Relaxed point defects in InAl3N4 (I-42m)

Each is one defect in a periodic cell, named by the atoms that it adds and removes. Nearby atoms may have rearranged, and its site needn't be the most stable one. Unless it was free, the lattice is the bulk crystal's, which may come from another functional.

N in place of one Al atom (Al29In10N41, charge +4), loosely relaxed in r2SCAN:
80
Lattice="4.5342 0 8.9723 -9.0684 4.5342 0 -4.5342 -9.0684 0" pbc="T T T"
Al -6.803 -6.815 0.042
In -9.116 -4.511 0.044
In -4.558 -0.008 0
Al -6.845 2.272 0.025
In -9.059 4.498 0.002
N -12.368 -3.301 1.187
N -7.802 -3.297 1.196
N -3.315 -3.316 1.22
N -10.309 -1.26 1.195
N -1.281 -1.259 1.189
N -5.796 -1.237 1.209
N -3.3 1.228 1.242
N -7.869 1.252 1.234
N -10.378 -5.774 1.268
N -5.76 -5.83 1.266
Al -4.461 -6.814 2.223
Al -2.291 -4.578 2.223
Al -11.347 -4.463 2.226
Al -0.125 -2.36 2.178
Al -9.068 -2.273 2.236
Al -4.582 -2.296 2.227
Al -2.37 -0.1 2.18
Al -6.832 -0.011 2.246
Al -6.796 -4.552 2.254
Al -4.563 2.261 2.268
N -8.032 -5.589 3.276
N -3.513 -5.608 3.3
N -10.113 -3.526 3.282
N -5.564 -3.53 3.277
N -1.058 -3.537 3.284
N -8.056 -1.049 3.265
N -3.552 -1.033 3.281
N -5.615 1.041 3.276
N 0.751 -0.907 3.394
N -0.911 0.768 3.396
N -0.289 -0.277 4.086
In -2.366 -2.342 4.41
In -2.256 -6.814 4.505
Al -4.55 -4.551 4.484
Al -9.065 -4.547 4.486
In -6.809 -2.282 4.483
Al -9.07 -0.032 4.468
Al -4.586 0.003 4.483
In -6.833 2.276 4.501
In -2.263 2.257 4.506
N -0.775 -0.761 5.253
N -5.563 -5.568 5.699
N -1.021 -5.56 5.703
N -8.057 -3.522 5.694
N -3.508 -3.521 5.7
N 1.035 -3.544 5.66
N -5.567 -1.041 5.692
N -3.544 1.049 5.658
N -5.589 3.509 5.685
N -3.291 -7.805 6.065
Al -6.821 -4.529 6.725
Al -2.258 -4.521 6.723
Al -9.054 -2.277 6.72
Al -4.539 -2.268 6.71
Al 0.118 -2.337 6.716
Al -6.796 -0.031 6.721
Al -2.335 0.137 6.72
Al -4.561 2.265 6.722
Al -4.595 -6.707 6.828
Al 2.328 -0.062 6.81
N -5.772 -3.3 7.748
N -1.214 -3.251 7.699
N -3.231 -1.223 7.676
N -5.787 1.226 7.747
N -3.307 3.281 7.749
N -1.231 -7.818 7.788
N -3.271 -5.736 7.821
N 1.22 -1.253 7.752
N -7.843 -1.243 7.756
N -1.258 1.254 7.773
Al -6.802 -2.266 8.941
Al -2.251 -2.253 8.937
In -4.534 -0.027 8.94
In -0.019 -4.552 8.971
Al 2.233 -2.319 8.958

N in place of one Al atom (Al29In10N41, charge -2), loosely relaxed in r2SCAN:
80
Lattice="4.5342 0 8.9723 -9.0684 4.5342 0 -4.5342 -9.0684 0" pbc="T T T"
Al -6.801 -6.808 0.025
In -4.528 -4.576 0.035
In -13.58 -4.52 0.005
In -9.057 -4.516 0.024
Al -6.808 -2.271 0.033
In -9.089 0.026 0.033
Al -6.816 2.297 0.046
N -1.276 -1.279 1.058
N -3.286 -3.307 1.219
N -12.297 -3.245 1.151
N -10.31 -1.231 1.234
N -5.786 -1.226 1.242
N -3.316 1.229 1.215
N -7.856 1.271 1.242
N -10.306 -5.751 1.255
N -5.764 -5.811 1.265
N -7.819 -3.299 1.272
Al -2.274 -0.091 2.146
Al -4.451 -6.81 2.214
Al -11.306 -4.452 2.21
Al -0.11 -2.221 2.201
Al -6.785 -4.561 2.288
Al -2.263 -4.527 2.282
Al -9.065 -2.252 2.275
Al -4.525 -2.264 2.257
Al -6.815 0.038 2.268
Al -4.531 2.262 2.28
N -0.889 0.849 3.026
N 0.909 -0.882 3.053
N -7.985 -5.621 3.329
N -3.486 -5.576 3.287
N -10.067 -3.503 3.294
N -5.539 -3.516 3.286
N -1.033 -3.488 3.278
N -8.043 -1.008 3.292
N -3.518 -1.005 3.262
N -5.616 1.086 3.322
N -0.415 -0.441 3.517
Al -9.046 -4.559 4.501
Al -4.493 -4.529 4.507
Al -0.019 -4.51 4.493
In -6.791 -2.266 4.484
In -2.113 -2.081 4.525
Al -4.541 0.031 4.482
In -2.082 2.101 4.474
In -6.95 2.439 4.479
In -2.316 -6.87 4.56
N -5.536 -5.566 5.704
N -1.013 -5.547 5.705
N -8.028 -3.509 5.704
N -3.476 -3.485 5.687
N 1.012 -3.476 5.695
N -5.55 -1.021 5.687
N -3.491 1.026 5.701
N -5.563 3.526 5.716
N -3.451 -7.976 5.861
N -1.145 -1.113 6.044
Al 0.002 -6.792 6.727
Al -6.784 -4.55 6.72
Al -2.264 -4.523 6.739
Al -4.503 -2.264 6.717
Al -6.798 0.018 6.688
Al -4.527 2.277 6.709
Al -4.515 -6.812 6.768
Al -0.032 -2.274 6.796
Al -2.292 0.001 6.817
Al 2.247 0.023 6.759
N -5.757 -3.296 7.745
N -7.803 -1.223 7.739
N -5.768 1.223 7.724
N -1.203 -7.804 7.801
N -3.284 -5.742 7.816
N 1.247 -1.261 7.778
N -3.362 -1.249 7.848
N -1.273 1.288 7.824
N -3.285 3.298 7.762
N -1.244 -3.354 7.851
Al 2.246 -2.309 8.915
Al -6.757 -2.235 8.934
In -0.022 -0.009 8.935

N in place of one Al atom (Al29In10N41, charge -4), loosely relaxed in r2SCAN:
80
Lattice="4.5342 0 8.9723 -9.0684 4.5342 0 -4.5342 -9.0684 0" pbc="T T T"
Al -2.227 -2.232 0.038
In -4.494 -8.871 0.151
In -4.537 -4.729 0.227
N -12.012 -3.422 1.091
N -3.482 1.196 1.089
N -10.276 -5.809 1.202
N -6.093 -5.815 1.214
N -7.9 -3.27 1.205
N -3.285 -3.269 1.198
N -5.856 -1.255 1.18
N -10.265 -1.161 1.2
N -1.201 -1.189 1.198
N -7.803 1.292 1.206
N -5.749 -6.984 2.091
Al -4.592 -2.286 2.209
Al -6.81 0.021 2.235
Al -2.183 0.232 2.165
Al -4.553 2.243 2.229
Al -11.256 -4.538 2.256
Al -6.933 -4.52 2.279
Al -2.203 -4.438 2.274
Al -9.101 -2.231 2.252
Al 0.041 -2.166 2.255
N -5.633 -3.522 3.249
N -3.691 -1.055 3.197
N -8.128 -5.566 3.303
N -10.062 -3.478 3.316
N -0.941 -3.389 3.288
N -8.054 -0.993 3.279
N 1.123 -1.013 3.328
N -5.592 1.034 3.277
N -3.326 -5.299 3.371
N -1.457 0.217 3.83
In -6.566 -6.859 4.196
In -2.362 -6.771 4.391
In -2.214 -2.02 4.401
Al -9.075 -4.527 4.517
Al -4.482 -4.466 4.462
Al -0.017 -4.497 4.501
In -6.797 -2.235 4.49
Al -4.516 0.025 4.46
In -6.769 2.247 4.543
Al 0.044 -0.16 4.652
N -5.553 -5.541 5.626
N -3.491 -8.048 5.725
N -1.021 -5.555 5.695
N -8.045 -3.482 5.705
N 1.054 -3.545 5.745
N -3.452 -3.409 5.684
N -5.561 -0.995 5.705
N -3.528 1.075 5.678
N -5.561 3.531 5.735
N -0.935 -1.168 5.967
Al -4.57 -6.782 6.668
Al -0.01 -6.774 6.737
Al -6.796 -4.533 6.697
Al -2.266 -4.518 6.707
Al -4.491 -2.232 6.689
Al -2.258 0.021 6.651
Al -4.494 2.295 6.729
Al -6.781 -0.005 6.774
Al 2.285 0.007 6.768
Al 0.04 -2.395 6.876
N -3.349 -5.761 7.688
N -5.722 -3.264 7.667
N -3.282 -1.223 7.749
N -1.281 1.279 7.703
N -1.25 -7.797 7.769
N 1.285 -1.257 7.793
N -7.81 -1.249 7.79
N -5.759 1.263 7.774
N -3.301 3.349 7.763
N -1.218 -3.414 7.884
Al -2.405 -6.842 8.915
In -4.58 -4.53 8.946
In -0.105 -0.056 8.885
Al -2.269 2.316 8.946
Al -6.715 -2.265 8.958
Al -2.298 -2.302 8.957
In -4.483 0.043 8.961

N in place of one Al atom (Al29In10N41, charge +1, atomic moments summing to 0.7 μB), loosely relaxed in r2SCAN:
80
Lattice="4.5342 0 8.9723 -9.0684 4.5342 0 -4.5342 -9.0684 0" pbc="T T T"
In -9.092 -4.558 0.002
Al -2.243 -2.292 0.02
In -9.031 0.011 0.017
In -4.539 -0.016 0.001
Al -6.824 2.293 0.041
N -5.798 -5.748 1.149
N -3.3 -7.816 1.209
N -7.837 -3.289 1.177
N -3.293 -3.298 1.214
N -10.3 -1.237 1.202
N -5.791 -1.236 1.212
N -1.242 -1.234 1.226
N -3.339 1.264 1.185
N -10.381 -5.743 1.285
N -7.846 1.305 1.292
Al -4.558 -6.77 2.203
Al -6.81 -4.526 2.217
Al -2.269 -4.54 2.241
Al -9.068 -2.269 2.237
Al -4.541 -2.269 2.239
Al -2.295 0.023 2.218
Al -11.376 -4.454 2.31
Al -0.073 -2.234 2.321
Al -6.81 0.006 2.264
Al -4.554 2.284 2.257
N -1.115 1.122 3.122
N -3.517 -5.561 3.263
N -8.051 -5.54 3.256
N -10.096 -3.494 3.298
N -5.565 -3.509 3.257
N -1.039 -3.517 3.303
N -8.047 -1.036 3.273
N -3.512 -1.017 3.264
N -5.565 1.031 3.285
N 0.889 -0.89 3.616
In -6.78 -6.801 4.435
In -2.331 -6.841 4.47
Al -9.057 -4.538 4.487
Al -4.532 -4.518 4.467
In -6.797 -2.272 4.486
In -2.234 -2.209 4.468
Al -9.08 -0.033 4.49
Al -4.526 0.002 4.485
In -6.785 2.234 4.533
N 0.142 -0.142 4.725
N -0.774 -0.933 5.584
N 0.927 0.772 5.584
N -5.552 -5.559 5.676
N -1.066 -5.602 5.682
N 1.038 -3.562 5.705
N -8.039 -3.515 5.699
N -3.484 -3.473 5.667
N -5.545 -1.027 5.693
N -3.477 1.028 5.675
N -5.526 3.48 5.701
Al -4.604 -6.821 6.704
Al -6.795 -4.534 6.722
Al -2.28 -4.537 6.697
Al -9.08 -2.286 6.715
Al -4.516 -2.256 6.715
Al 0.082 -2.311 6.735
Al 2.299 -0.099 6.741
Al -6.78 -0.033 6.74
Al -2.234 0.063 6.705
Al -4.5 2.25 6.731
N -1.283 -7.852 7.722
N -3.323 -5.814 7.695
N -5.757 -3.291 7.748
N -1.24 -3.269 7.704
N -3.234 -1.213 7.711
N -7.834 -1.263 7.751
N 1.259 -1.275 7.782
N -5.752 1.227 7.764
N -1.251 1.252 7.784
N -3.282 3.295 7.766
Al -2.295 -6.806 8.943
In 0.004 -4.523 8.943
In -0.006 -9.064 8.97
Al -6.792 -2.271 8.963
Al -2.259 -2.26 8.951

N in place of one Al atom (Al29In10N41, charge +3, atomic moments summing to 0.7 μB), loosely relaxed in r2SCAN:
80
Lattice="4.5342 0 8.9723 -9.0684 4.5342 0 -4.5342 -9.0684 0" pbc="T T T"
Al -6.801 -6.813 0.026
In -9.089 -4.521 0.038
In -4.555 -0.003 0.001
Al -6.837 2.276 0.022
N -12.362 -3.302 1.193
N -7.808 -3.293 1.202
N -3.316 -3.312 1.214
N -10.305 -1.256 1.197
N -1.277 -1.26 1.194
N -5.792 -1.231 1.211
N -3.296 1.231 1.246
N -7.864 1.255 1.235
N -10.372 -5.775 1.269
N -5.766 -5.831 1.267
Al -4.458 -6.809 2.217
Al -2.292 -4.575 2.221
Al -11.336 -4.459 2.224
Al -0.123 -2.359 2.18
Al -9.059 -2.272 2.238
Al -4.583 -2.294 2.228
Al -2.368 -0.099 2.18
Al -6.799 -4.544 2.251
Al -6.83 -0.008 2.253
Al -4.558 2.264 2.27
N -8.027 -5.588 3.282
N -3.514 -5.601 3.29
N -10.103 -3.528 3.279
N -5.564 -3.525 3.279
N -1.058 -3.539 3.286
N -8.057 -1.041 3.274
N -3.551 -1.034 3.282
N -5.612 1.046 3.282
N 0.746 -0.91 3.399
N -0.916 0.765 3.399
N -0.298 -0.283 4.089
In -2.365 -2.345 4.414
In -2.249 -6.807 4.493
Al -4.549 -4.551 4.48
Al -9.063 -4.543 4.492
In -6.813 -2.282 4.488
Al -9.08 -0.039 4.485
Al -4.584 0.005 4.486
In -6.834 2.28 4.51
In -2.257 2.26 4.509
N -0.797 -0.776 5.248
N -5.561 -5.566 5.699
N -1.031 -5.568 5.712
N -8.054 -3.519 5.703
N -3.508 -3.521 5.702
N 1.035 -3.539 5.665
N -5.563 -1.038 5.695
N -3.542 1.051 5.661
N -5.585 3.512 5.688
N -3.366 -7.881 5.947
Al -6.815 -4.529 6.729
Al -2.264 -4.539 6.736
Al -9.069 -2.277 6.734
Al -4.538 -2.27 6.713
Al 0.114 -2.341 6.726
Al -6.798 -0.032 6.724
Al -2.331 0.137 6.72
Al -4.56 2.274 6.725
Al -4.565 -6.724 6.809
Al 2.315 -0.03 6.793
N -1.221 -3.248 7.703
N -3.23 -1.221 7.68
N 1.222 -1.249 7.749
N -5.785 1.229 7.748
N -1.232 -7.829 7.792
N -3.284 -5.747 7.816
N -5.767 -3.299 7.753
N -7.837 -1.244 7.759
N -1.254 1.254 7.77
N -3.303 3.281 7.754
Al -6.797 -2.267 8.945
In -4.533 -0.023 8.942
In -0.024 -4.558 8.968
Al -2.255 -2.254 8.951
Al 2.236 -2.31 8.955
In -4.533 4.517 8.966

N in place of one Al atom (Al29In10N41, charge -1, atomic moments summing to 0.7 μB), loosely relaxed in r2SCAN:
80
Lattice="4.5342 0 8.9723 -9.0684 4.5342 0 -4.5342 -9.0684 0" pbc="T T T"
Al -6.798 -6.803 0.018
In -4.527 -4.561 0.026
In -9.057 -4.516 0.023
Al -6.805 -2.27 0.034
In -9.081 0.016 0.018
Al -6.81 2.29 0.028
N -12.307 -3.256 1.147
N -1.266 -1.265 1.121
N -3.285 -3.301 1.226
N -10.306 -1.234 1.228
N -5.784 -1.225 1.242
N -3.311 1.238 1.22
N -7.846 1.269 1.236
N -10.319 -5.752 1.255
N -5.758 -5.811 1.263
N -7.817 -3.3 1.267
Al -4.428 -6.785 2.198
Al -11.296 -4.433 2.2
Al -0.089 -2.273 2.196
Al -2.306 -0.071 2.161
Al -6.782 -4.556 2.282
Al -2.259 -4.53 2.275
Al -9.061 -2.252 2.272
Al -4.531 -2.265 2.259
Al -6.814 0.029 2.267
Al -4.537 2.268 2.277
N 0.907 -0.864 3.1
N -0.877 0.883 3.079
N -7.985 -5.62 3.322
N -3.481 -5.574 3.288
N -10.069 -3.505 3.292
N -5.54 -3.516 3.288
N -1.033 -3.488 3.285
N -8.045 -1.008 3.294
N -3.519 -1.006 3.271
N -5.617 1.087 3.319
N -0.39 -0.396 3.538
Al -9.046 -4.554 4.499
Al -4.501 -4.536 4.502
Al -0.018 -4.517 4.5
In -6.794 -2.266 4.488
In -2.18 -2.151 4.54
Al -4.548 0.026 4.489
In -2.131 2.128 4.494
In -6.934 2.398 4.498
In -2.307 -6.862 4.564
N -5.54 -5.58 5.692
N -1.013 -5.546 5.711
N -8.032 -3.512 5.704
N -3.493 -3.503 5.698
N 1.01 -3.478 5.701
N -5.553 -1.021 5.695
N -3.494 1.021 5.702
N -5.575 3.523 5.7
N -3.451 -7.98 5.846
N -1.117 -1.096 5.941
Al 0.003 -6.793 6.73
Al -6.786 -4.551 6.717
Al -2.264 -4.527 6.747
Al -4.509 -2.266 6.723
Al -6.798 0.018 6.702
Al -4.534 2.274 6.71
Al -4.508 -6.818 6.76
Al -0.031 -2.26 6.78
Al -2.272 -0.008 6.791
Al 2.242 0.026 6.754
N -5.759 -3.301 7.745
N -7.806 -1.223 7.743
N -5.769 1.235 7.738
N -1.206 -7.811 7.798
N -3.287 -5.745 7.814
N -1.242 -3.335 7.836
N 1.248 -1.258 7.783
N -3.337 -1.247 7.829
N -1.266 1.277 7.81
N -3.289 3.293 7.755
Al 2.251 -2.295 8.939
Al -6.759 -2.237 8.931
In -0.019 -0.007 8.941
In -9.052 -4.528 8.965

N in place of one Al atom (Al29In10N41, charge -3, atomic moments summing to 0.7 μB), loosely relaxed in r2SCAN:
80
Lattice="4.5342 0 8.9723 -9.0684 4.5342 0 -4.5342 -9.0684 0" pbc="T T T"
Al -11.28 -2.283 0.006
Al -2.241 -2.26 0.003
In -9.04 0.036 0.001
In -4.51 -4.606 0.074
In -4.515 -8.915 0.165
N -6.077 -5.568 1.084
N -12.051 -3.443 1.115
N -10.253 -5.833 1.216
N -3.299 -3.272 1.198
N -7.92 -3.222 1.2
N -5.822 -1.25 1.197
N -1.222 -1.258 1.195
N -10.296 -1.169 1.204
N -3.345 1.186 1.198
N -7.801 1.267 1.217
N -5.637 -6.655 1.929
Al -4.597 -2.311 2.229
Al -2.325 -0.085 2.242
Al -6.807 0.008 2.249
Al -11.261 -4.561 2.259
Al -2.233 -4.466 2.273
Al -6.941 -4.433 2.279
Al -9.122 -2.221 2.258
Al -4.528 2.237 2.254
Al -9.029 2.322 2.26
N -8.095 -5.555 3.284
N -10.062 -3.494 3.314
N -5.635 -3.505 3.28
N -0.959 -3.426 3.29
N -3.642 -1.113 3.252
N -8.056 -0.999 3.29
N 1.112 -1.045 3.318
N -5.564 1.009 3.285
N -3.351 -5.316 3.388
N -1.345 0.418 3.63
In -6.563 -6.809 4.19
In -2.359 -6.782 4.397
Al -9.071 -4.536 4.516
Al -4.502 -4.482 4.483
Al -0.022 -4.515 4.51
In -6.813 -2.235 4.517
In -2.233 -2.162 4.473
Al -4.507 0.011 4.489
In -6.768 2.237 4.537
Al 0.024 -0.121 4.582
N -5.56 -5.55 5.649
N -3.501 -8.057 5.712
N -1.026 -5.567 5.711
N -8.047 -3.5 5.713
N 1.038 -3.535 5.744
N -3.485 -3.44 5.72
N -5.559 -1.002 5.712
N -3.497 1.064 5.674
N -5.556 3.518 5.729
N -0.975 -1.117 5.866
Al -4.564 -6.794 6.682
Al -0.015 -6.798 6.737
Al -6.803 -4.546 6.72
Al -2.279 -4.537 6.722
Al -4.51 -2.239 6.719
Al -2.261 0.029 6.684
Al -4.485 2.283 6.726
Al 0.013 -2.334 6.818
Al -6.787 -0.008 6.762
Al 2.281 0.006 6.753
N -3.344 -5.785 7.717
N -5.739 -3.273 7.693
N -1.253 1.26 7.742
N -1.247 -7.814 7.779
N -1.243 -3.347 7.826
N -7.815 -1.26 7.78
N -3.29 -1.21 7.754
N 1.263 -1.248 7.783
N -5.764 1.249 7.758
N -3.301 3.323 7.781
Al -2.34 -6.832 8.946
In -0.049 -0.02 8.94
In -4.574 -4.532 8.957
Al -2.3 -2.27 8.959
Al -2.264 2.299 8.966

N in place of one In atom (Al30In9N41, charge +2), loosely relaxed in r2SCAN:
80
Lattice="4.5342 0 8.9723 -9.0684 4.5342 0 -4.5342 -9.0684 0" pbc="T T T"
In -4.496 -4.512 -0.001
Al -6.738 -6.877 0.075
Al -6.912 2.319 0.078
N -0.973 -0.955 0.798
N -12.456 -3.379 1.12
N -10.339 -5.772 1.203
N -5.742 -5.776 1.2
N -7.836 -3.311 1.199
N -3.214 -3.218 1.203
N -10.37 -1.288 1.215
N -5.785 -1.247 1.201
N -7.87 1.201 1.202
N -3.326 1.245 1.201
Al -4.535 -6.825 2.218
Al -11.39 -4.548 2.204
Al -6.792 -4.536 2.225
Al -2.272 -4.534 2.24
Al -9.098 -2.303 2.225
Al -4.513 -2.239 2.227
Al -6.824 -0.03 2.236
Al -2.243 0.097 2.201
Al -9.014 2.278 2.207
Al -4.564 2.269 2.236
N -8.049 -5.563 3.246
N -10.144 -3.534 3.24
N -5.53 -3.511 3.249
N -1.024 -3.472 3.235
N -3.439 -0.991 3.226
N -3.516 -5.579 3.27
N -8.077 -1.051 3.257
N 0.988 -1.02 3.265
N -5.578 1.011 3.255
N -1.02 1.038 3.281
Al -9.1 -4.55 4.44
In -6.799 -2.28 4.444
In -6.82 -6.783 4.485
In -2.276 -6.826 4.482
Al -0.017 -4.56 4.479
Al -4.549 -4.547 4.495
In -2.273 -2.267 4.497
Al -4.53 0.013 4.469
Al -0.016 0.002 4.506
In -6.845 2.233 4.451
N -1.005 -5.649 5.739
N -3.49 -3.554 5.707
N -8.057 -3.539 5.656
N 0.993 -3.522 5.692
N -5.548 -1.05 5.668
N -1.061 -0.996 5.719
N -3.553 1.088 5.729
N -5.604 3.502 5.658
N -3.496 -8.055 5.752
N -5.618 -5.548 5.76
Al -2.24 -4.585 6.743
Al -8.981 -2.333 6.746
Al -4.527 -2.293 6.719
Al -0.051 -2.278 6.718
Al 2.234 -0.102 6.724
Al -6.82 -0.037 6.69
Al -2.322 0.025 6.742
Al -4.672 2.265 6.712
Al -4.556 -6.803 6.754
Al -6.851 -4.456 6.754
N -5.819 1.205 7.738
N -3.204 -5.893 7.768
N -5.762 -3.321 7.77
N -1.248 -3.318 7.764
N -7.818 -1.265 7.756
N -3.308 -1.251 7.756
N 1.172 -1.237 7.755
N -1.367 1.342 7.77
N -0.958 -8.242 8.059
N -3.727 3.578 8.063
N 4.342 -0.185 8.81
Al 2.256 -2.247 8.869
In -4.496 -4.589 8.961
Al -6.834 -2.324 8.953
Al -2.278 -2.282 8.966
In -4.586 -0.055 8.964
In -0.08 0.041 8.957

N in place of one In atom (Al30In9N41, charge +4), loosely relaxed in r2SCAN:
80
Lattice="4.5342 0 8.9723 -9.0684 4.5342 0 -4.5342 -9.0684 0" pbc="T T T"
Al -6.818 -2.297 0.007
Al -6.759 -6.857 0.095
Al -6.891 2.294 0.098
N -0.986 -0.969 0.748
N -5.716 -5.78 1.202
N -10.349 -5.739 1.199
N -7.85 -3.326 1.208
N -3.241 -3.257 1.207
N -5.791 -1.261 1.202
N -7.888 1.176 1.2
N -3.34 1.251 1.189
N -11.91 -2.817 1.417
N -10.656 -1.574 1.427
Al -6.79 -4.543 2.241
Al -4.527 -2.247 2.23
Al -6.824 -0.051 2.231
Al -2.256 0.127 2.191
Al -9.008 2.276 2.197
Al -4.563 2.273 2.234
Al -4.473 -6.686 2.296
Al -11.259 -4.475 2.273
Al -2.363 -4.518 2.331
Al -9.081 -2.396 2.315
N -1.029 -3.471 3.198
N -8.104 -1.052 3.23
N -3.429 -0.989 3.198
N 1.002 -0.966 3.191
N -5.587 1.012 3.234
N -0.966 1.055 3.213
N -8.034 -5.59 3.259
N -5.544 -3.506 3.266
N -3.535 -5.509 3.407
N -10.072 -3.566 3.379
In -6.813 -2.272 4.432
Al -4.529 0.006 4.434
In -6.858 2.249 4.399
In -6.789 -6.805 4.472
In -2.274 -6.823 4.511
Al -9.052 -4.6 4.499
Al -0.032 -4.552 4.458
In -2.278 -2.261 4.482
Al -0.015 0.009 4.472
Al -4.576 -4.506 4.559
N -5.554 -1.038 5.647
N -3.515 -8.065 5.739
N -1.005 -5.629 5.73
N -8.038 -3.545 5.671
N -3.485 -3.52 5.722
N 0.987 -3.497 5.653
N -1.064 -0.99 5.693
N -3.542 1.059 5.705
N -5.607 3.463 5.684
N -5.627 -5.567 5.774
Al -6.84 -0.025 6.631
Al -2.244 -4.573 6.735
Al -6.835 -4.469 6.717
Al -8.981 -2.313 6.678
Al -4.519 -2.278 6.688
Al -0.07 -2.278 6.697
Al 2.163 -0.153 6.66
Al -2.314 0.021 6.735
Al -4.69 2.183 6.666
Al -4.558 -6.814 6.759
N -5.738 -3.343 7.717
N -7.845 -1.237 7.693
N -3.194 -5.898 7.758
N -1.258 -3.307 7.757
N -3.33 -1.26 7.777
N 1.159 -1.253 7.758
N -5.835 1.166 7.755
N -1.373 1.332 7.777
N -0.924 -8.297 8.094
N -3.781 3.574 8.084
Al -6.807 -2.293 8.74
N 4.189 -0.341 8.659
In -4.483 -4.596 8.941
In 0.013 -4.512 8.95
Al 2.195 -2.303 8.867
In -4.566 -0.045 8.943
In -0.089 0.031 8.964

N in place of one In atom (Al30In9N41, charge -2), loosely relaxed in r2SCAN:
80
Lattice="4.5342 0 8.9723 -9.0684 4.5342 0 -4.5342 -9.0684 0" pbc="T T T"
Al -6.778 -6.848 0.045
In -4.525 -4.552 0.006
Al -6.803 -2.278 0.002
Al -2.223 -2.24 0.046
In -9.082 0.009 0.005
In -4.526 -0.007 0.009
N -10.321 -5.785 1.211
N -5.777 -5.789 1.223
N -7.827 -3.31 1.209
N -3.305 -3.321 1.215
N -5.778 -1.254 1.217
N -10.311 -1.249 1.196
N -7.826 1.241 1.216
N -3.296 1.229 1.236
N -3.281 -7.753 1.274
N -1.298 -1.291 1.28
Al -4.533 -6.839 2.248
Al -6.801 -4.551 2.245
Al -2.267 -4.553 2.247
Al -11.409 -4.524 2.187
Al -9.089 -2.279 2.23
Al -4.521 -2.28 2.244
Al -0.034 -2.222 2.197
Al -6.812 0.003 2.233
Al -2.215 -0.037 2.222
Al -4.545 2.259 2.243
N -8.046 -5.576 3.273
N -3.509 -5.562 3.303
N -10.101 -3.531 3.255
N -5.553 -3.527 3.271
N -1.016 -3.539 3.285
N -8.041 -1.038 3.261
N -3.528 -1.036 3.29
N 1.019 -1.029 3.285
N -5.567 1.016 3.276
N -1.034 1.028 3.317
In -2.249 -6.818 4.489
Al -9.075 -4.538 4.47
Al -4.53 -4.543 4.506
In -6.787 -2.269 4.466
In -2.257 -2.277 4.466
Al -9.063 -0.018 4.489
Al -4.538 -0.01 4.488
Al 0.007 -0.003 4.499
In -6.808 2.274 4.474
In -2.271 2.272 4.527
N -8.025 -3.512 5.633
N -3.481 -8.06 5.736
N -5.548 -5.551 5.722
N -0.993 -5.588 5.715
N -3.494 -3.518 5.715
N 1.03 -3.51 5.693
N -5.561 -1.034 5.702
N -1.024 -1.032 5.71
N -3.525 1.004 5.699
N -5.561 3.508 5.693
Al -4.538 -6.81 6.743
Al -2.243 -4.564 6.733
Al -4.537 -2.279 6.739
Al 0.002 -2.279 6.736
Al -6.792 0.014 6.735
Al -2.277 -0.001 6.737
Al -6.884 -4.527 6.789
Al -8.969 -2.321 6.766
Al 2.286 -0.048 6.766
Al -4.534 2.287 6.761
N -3.269 3.23 7.679
N -1.147 -7.855 7.787
N -3.255 -5.823 7.774
N -5.772 -3.297 7.76
N -1.24 -3.307 7.766
N 1.24 -1.268 7.772
N -7.799 -1.203 7.751
N -3.293 -1.25 7.767
N -5.783 1.243 7.759
N -1.242 1.229 7.775
N -8.991 -3.895 8.348
In -4.545 -4.557 8.961
Al -6.872 -2.322 8.965
Al -2.326 2.306 8.957

N in place of one In atom (Al30In9N41, charge -4), loosely relaxed in r2SCAN:
80
Lattice="4.5342 0 8.9723 -9.0684 4.5342 0 -4.5342 -9.0684 0" pbc="T T T"
In -9.136 -4.505 0.006
Al -11.402 -2.319 0.004
Al -6.811 -2.293 0.003
N -1.254 -1.25 1.118
N -5.804 -5.76 1.238
N -7.843 -3.296 1.233
N -3.316 -3.323 1.181
N -10.302 -1.256 1.203
N -5.799 -1.25 1.22
N -7.798 1.247 1.176
N -3.303 1.268 1.19
N -10.29 -5.779 1.254
N -12.323 -3.264 1.258
Al -4.515 -6.857 2.194
Al -11.386 -4.51 2.21
Al -2.268 -4.547 2.209
Al -4.527 -2.273 2.203
Al -6.8 0.025 2.236
Al -2.222 0.034 2.152
Al -9.033 2.325 2.15
Al -6.815 -4.547 2.261
Al -9.102 -2.281 2.259
Al -4.526 2.277 2.264
N -5.555 -3.498 3.244
N -1.011 -3.471 3.193
N -8.049 -1.011 3.242
N -3.502 -1.011 3.201
N -8.045 -5.561 3.317
N -3.493 -5.553 3.255
N -10.084 -3.529 3.312
N 1.037 -1.043 3.291
N -5.567 1.041 3.289
N -1.042 1.021 3.265
Al -4.517 -4.535 4.442
Al -0.011 -4.5 4.429
In -6.814 -2.272 4.448
In -2.274 -2.258 4.415
In -2.303 -6.855 4.542
Al -4.507 0.014 4.48
Al -0.004 0.003 4.493
Al -9.081 -4.544 4.558
In -2.282 2.247 4.567
In -6.755 2.333 4.587
N -5.524 -5.518 5.644
N -1.04 -5.494 5.619
N -5.554 -1.054 5.637
N -3.586 -8.036 5.703
N -8.028 -3.472 5.685
N -3.508 -3.484 5.652
N 1.022 -3.526 5.67
N -1.053 -1.066 5.657
N -3.484 0.956 5.698
N -5.532 3.54 5.814
Al -4.558 -6.798 6.719
Al -0.027 -6.781 6.723
Al -2.302 -4.559 6.702
Al -6.785 -4.512 6.737
Al -4.525 -2.256 6.703
Al -0.07 -2.309 6.694
Al -6.799 -0.055 6.693
Al -2.262 -0.006 6.72
Al 2.522 -0.095 7.198
Al -4.628 2.568 7.22
N -1.337 -7.53 7.648
N -5.757 -3.233 7.736
N 1.062 -1.337 7.745
N -7.829 -1.247 7.73
N -5.808 1.069 7.747
N -3.003 3.259 7.677
N -3.38 -5.709 7.767
N -1.288 -3.342 7.754
N -3.272 -1.271 7.755
N -1.21 1.189 7.771
N 3.515 -0.984 8.604
Al -2.273 -6.75 8.941
Al 2.238 -2.313 8.866
Al -2.221 2.3 8.947
In -0.016 -4.584 8.952
In -4.526 -0.033 8.964
In 0.001 -0.022 8.967
